Relaxed structures: P63/mmc AuSn(10-11) on P63/mmc PtSn(10-11)

1 cell of AuSn(10-11) on 1 of PtSn(10-11), with [1-210] along [1-210]; the film is strained by −2.9% and −4.8% in the plane and +5.8% along its normal. The learned potential PET-MAD placed the film on the substrate, for up to three pairs of terminations. DFT then relaxed up to 6 Å on each side of the interface, with the rest of the substrate held and the rest of the film rigid, and the same atoms of each slab alone.

The interface (8 Au, 8 Pt and 16 Sn atoms), relaxed in r2SCAN+rVV10:
32
Lattice="4.1281 0 0 -2.064 6.5315 0 0 0 38.4" pbc="T T F"
Sn 2.068 1.332 7.522
Pt 0.005 3.107 7.838
Sn 2.068 4.75 7.963
Pt -0.002 0.631 9.159
Sn 0.002 3.113 10.477
Pt 2.065 4.928 10.742
Sn 2.066 0.193 10.947
Pt 2.064 2.618 12.209
Sn 2.056 5.059 13.46
Pt 2.06 0.325 13.691
Sn -0.001 2.103 13.966
Pt -0.015 4.562 15.171
Sn 2.058 0.5 16.428
Pt -0.007 2.3 16.702
Sn 2.054 4.076 16.904
Pt 2.059 6.494 18.143
Sn -0.009 2.388 19.418
Au 2.058 4.288 19.786
Sn -0.007 6.153 19.949
Au 2.056 2.019 21.336
Sn 2.059 4.45 22.668
Au 0 6.288 22.915
Sn -0.003 1.593 23.298
Au -0.011 4.06 24.58
Sn -0.008 6.485 25.905
Au -0.006 1.795 26.207
Sn 2.057 3.661 26.535
Au 2.049 6.065 27.909
Sn -0.01 2 29.103
Au 2.056 3.797 29.519
Sn -0.008 5.488 30.009
Au 2.051 1.414 30.87

The slab of P63/mmc PtSn(10-11) alone (8 Pt and 8 Sn atoms), relaxed in r2SCAN+rVV10:
16
Lattice="4.1281 0 0 -2.064 6.5315 0 0 0 24" pbc="T T F"
Sn 2.068 1.332 6.827
Pt 0.005 3.107 7.143
Sn 2.068 4.75 7.268
Pt -0.002 0.631 8.463
Sn 0.002 3.113 9.782
Pt 2.065 4.928 10.047
Sn 2.066 0.193 10.252
Pt 2.064 2.618 11.514
Sn 2.063 5.06 12.779
Pt 2.077 0.332 13.017
Sn 0.006 2.108 13.257
Pt -0.011 4.528 14.468
Sn 2.06 0.447 15.732
Pt 0.003 2.239 15.948
Sn 2.066 3.948 16.314
Pt 2.058 6.35 17.165

The strained slab of P63/mmc AuSn(10-11) alone (8 Au and 8 Sn atoms), relaxed in r2SCAN+rVV10:
16
Lattice="4.1281 0 0 -2.064 6.5315 0 0 0 25.6" pbc="T T F"
Sn -0.028 2.624 7.038
Au 2.028 4.566 7.519
Sn -0.037 6.274 7.616
Au 2.039 2.126 8.953
Sn 2.036 4.513 10.333
Au -0.033 6.33 10.569
Sn -0.031 1.659 10.871
Au -0.016 4.087 12.269
Sn -0.013 6.512 13.594
Au -0.011 1.823 13.896
Sn 2.052 3.688 14.223
Au 2.044 6.092 15.598
Sn -0.015 2.027 16.791
Au 2.051 3.824 17.208
Sn -0.014 5.515 17.698
Au 2.046 1.441 18.559

The interface (8 Au, 8 Pt and 16 Sn atoms), relaxed in r2SCAN+rVV10:
32
Lattice="4.1281 0 0 -2.064 6.5315 0 0 0 36" pbc="T T F"
Sn 2.068 1.332 6.516
Pt 0.005 3.107 6.831
Sn 2.068 4.75 6.957
Pt -0.002 0.631 8.152
Sn 0.002 3.113 9.471
Pt 2.065 4.928 9.736
Sn 2.066 0.193 9.941
Pt 2.064 2.618 11.203
Sn 2.055 5.073 12.436
Pt 2.058 0.345 12.696
Sn -0.003 2.09 13
Pt -0.013 4.547 14.127
Sn 2.055 0.429 15.454
Pt -0.007 2.269 15.707
Sn 2.052 4.161 15.831
Pt 2.052 6.457 17.179
Au 2.053 2.219 17.771
Sn 2.058 4.561 19.106
Au -0.008 6.445 19.351
Sn -0.01 1.758 19.607
Au -0.004 4.177 21.001
Sn 2.078 0.064 22.295
Au 0.009 1.912 22.573
Sn 2.066 3.751 22.969
Au 2.077 6.213 24.23
Sn 0.014 2.108 25.584
Au 2.081 3.966 25.921
Sn 0.017 5.782 26.166
Au 2.069 1.64 27.502
Sn 2.077 4.007 28.941
Au 0.016 5.739 29.036
Sn 0.009 1.179 29.459

The strained slab of P63/mmc AuSn(10-11) alone (8 Au and 8 Sn atoms), relaxed in r2SCAN+rVV10:
16
Lattice="4.1281 0 0 -2.064 6.5315 0 0 0 25.6" pbc="T T F"
Au 2.08 2.326 7.008
Sn 2.031 4.789 7.877
Au -0.02 6.513 8.457
Sn 0.002 1.798 8.799
Au -0.028 4.22 10.012
Sn 2.033 0.148 11.335
Au -0.039 1.992 11.775
Sn 2.031 3.842 11.951
Au 2.057 6.231 13.325
Sn -0.007 2.127 14.679
Au 2.061 3.984 15.016
Sn -0.003 5.8 15.26
Au 2.049 1.659 16.596
Sn 2.057 4.026 18.035
Au -0.004 5.758 18.131
Sn -0.011 1.198 18.554

The interface (8 Au, 8 Pt and 16 Sn atoms), relaxed in r2SCAN+rVV10:
32
Lattice="4.1281 0 0 -2.064 6.5315 0 0 0 38.4" pbc="T T F"
Pt 0.002 5.433 7.495
Sn 2.069 1.312 8.349
Pt 0.005 3.011 8.745
Sn 2.068 4.789 8.947
Pt 0 0.706 10.198
Sn 0.003 3.142 11.435
Pt 2.066 4.931 11.682
Sn 2.066 0.189 11.907
Pt 2.065 2.635 13.176
Sn 2.065 5.067 14.423
Pt 2.066 0.333 14.625
Sn 0.003 2.139 14.925
Pt 0.002 4.606 16.167
Sn 2.07 0.566 17.324
Pt 0.012 2.316 17.677
Sn 2.071 4.066 17.897
Au 0.002 0.008 19.163
Sn -0.001 2.513 20.443
Au 2.069 4.363 20.836
Sn 0.006 6.182 21.151
Au 2.053 2.091 22.406
Sn 2.062 4.539 23.733
Au 0.003 6.388 24.061
Sn -0.002 1.691 24.385
Au -0.003 4.144 25.666
Sn 2.062 0.04 27.02
Au 0.001 1.897 27.356
Sn 2.065 3.713 27.601
Au 2.053 6.103 28.937
Sn -0.003 1.939 30.376
Au 2.064 3.671 30.472
Sn -0.006 5.642 30.894

The slab of P63/mmc PtSn(10-11) alone (8 Pt and 8 Sn atoms), relaxed in r2SCAN+rVV10:
16
Lattice="4.1281 0 0 -2.064 6.5315 0 0 0 24" pbc="T T F"
Pt 0.002 5.433 6.823
Sn 2.069 1.312 7.677
Pt 0.005 3.011 8.073
Sn 2.068 4.789 8.275
Pt 0 0.706 9.526
Sn 0.003 3.142 10.763
Pt 2.066 4.931 11.01
Sn 2.066 0.189 11.235
Pt 2.068 2.627 12.493
Sn 2.071 5.076 13.753
Pt 2.078 0.332 13.985
Sn 0.007 2.133 14.233
Pt 0.001 4.596 15.532
Sn 2.057 0.488 16.754
Pt -0.012 2.147 16.862
Sn 2.064 3.938 17.19
